Relaxed structures: In0.4375Ga0.5625As0.625P0.375/In0.5Al0.3125Ga0.1875P on GaAs(001)

Each layer is strained to the substrate's lattice, and an alloy is one quasirandom cell.

A superlattice of the two layers (Al9As13Ga17In22P35), relaxed in r2SCAN:
96
Lattice="7.9917 0 0 0 7.9917 0 0 0 34.6238" pbc="T T T"
In 4.006 0.014 0.741
In 7.977 0.013 0.699
In 0.018 3.976 0.729
Ga 3.98 3.967 0.761
P 5.902 3.914 2.15
P 2.091 3.922 2.201
As 1.977 0.079 2.348
P 6.01 0.099 2.27
Ga 6.007 2.047 3.612
In 5.99 5.966 3.647
Ga 1.983 2.097 3.709
In 1.99 5.904 3.76
P 7.951 2.13 5.003
As 4.036 2.026 5.107
P 7.95 5.875 5.222
As 4.028 5.991 5.331
In 7.959 0.06 6.515
Ga 4.025 0.068 6.605
Ga 4.062 3.948 6.639
Ga 7.907 3.946 6.555
As 1.975 3.902 7.919
As 2.079 0.106 8.031
P 5.999 3.97 8.019
As 5.909 0.004 8.134
Ga 5.969 2.074 9.445
Ga 2.027 2.044 9.473
Ga 5.957 5.894 9.462
In 2.025 5.962 9.504
As 7.983 2.023 10.798
As 4.01 2.115 10.913
As 7.875 5.977 10.949
As 4.101 5.866 11.072
In 4.066 0.055 12.497
In 7.914 0.066 12.48
In 7.976 3.936 12.535
Ga 4.02 3.922 12.558
P 2.095 3.882 13.949
As 1.984 0.106 14.039
P 5.902 3.878 13.999
P 6.002 0.122 14.114
In 1.998 5.922 15.436
Ga 6.004 2.039 15.488
Ga 1.99 2.069 15.48
In 5.989 5.964 15.451
P 0.004 2.122 16.823
As 3.995 2.009 16.941
P 0.01 5.882 16.958
As 3.979 5.997 17.078
In 0.025 0.029 18.311
Al 0.012 3.979 18.32
Al 3.977 0.026 18.41
Al 3.985 3.979 18.408
P 6.012 4.05 19.649
P 1.981 3.964 19.716
P 5.911 7.928 19.747
P 2.086 0.025 19.827
Al 2.018 2.027 21.133
Ga 2.015 5.958 21.071
Ga 5.975 5.958 21.066
In 5.97 2.025 21.176
P 3.993 5.883 22.44
P 0.001 5.988 22.352
P 0.121 1.994 22.511
P 3.868 2.104 22.601
In 0.041 4.041 23.971
Al 3.963 4.039 23.953
In 0.045 7.937 23.969
In 3.961 7.942 23.953
P 5.884 4.004 25.321
P 5.994 0.002 25.438
P 2.117 4.11 25.443
P 2.008 7.88 25.559
In 2.036 2.031 26.922
In 5.956 2.038 26.921
Ga 2.038 5.96 26.918
In 5.961 5.962 26.919
P 0.113 5.882 28.286
P 0.001 2.103 28.42
P 3.888 5.99 28.399
P 3.996 1.992 28.534
Al 0.043 4.039 29.759
Al 3.962 4.035 29.762
In 0.043 7.942 29.775
Al 3.962 7.942 29.777
P 5.994 4.129 31.006
P 2.007 4.006 31.143
P 5.886 7.856 31.136
P 2.118 7.976 31.26
In 5.952 2.038 32.442
Al 2.037 2.029 32.503
Ga 5.954 5.944 32.53
Ga 2.035 5.955 32.55
P 0.085 2.003 33.797
P 7.984 5.98 33.804
P 3.909 2.106 33.938
P 4 5.878 33.944
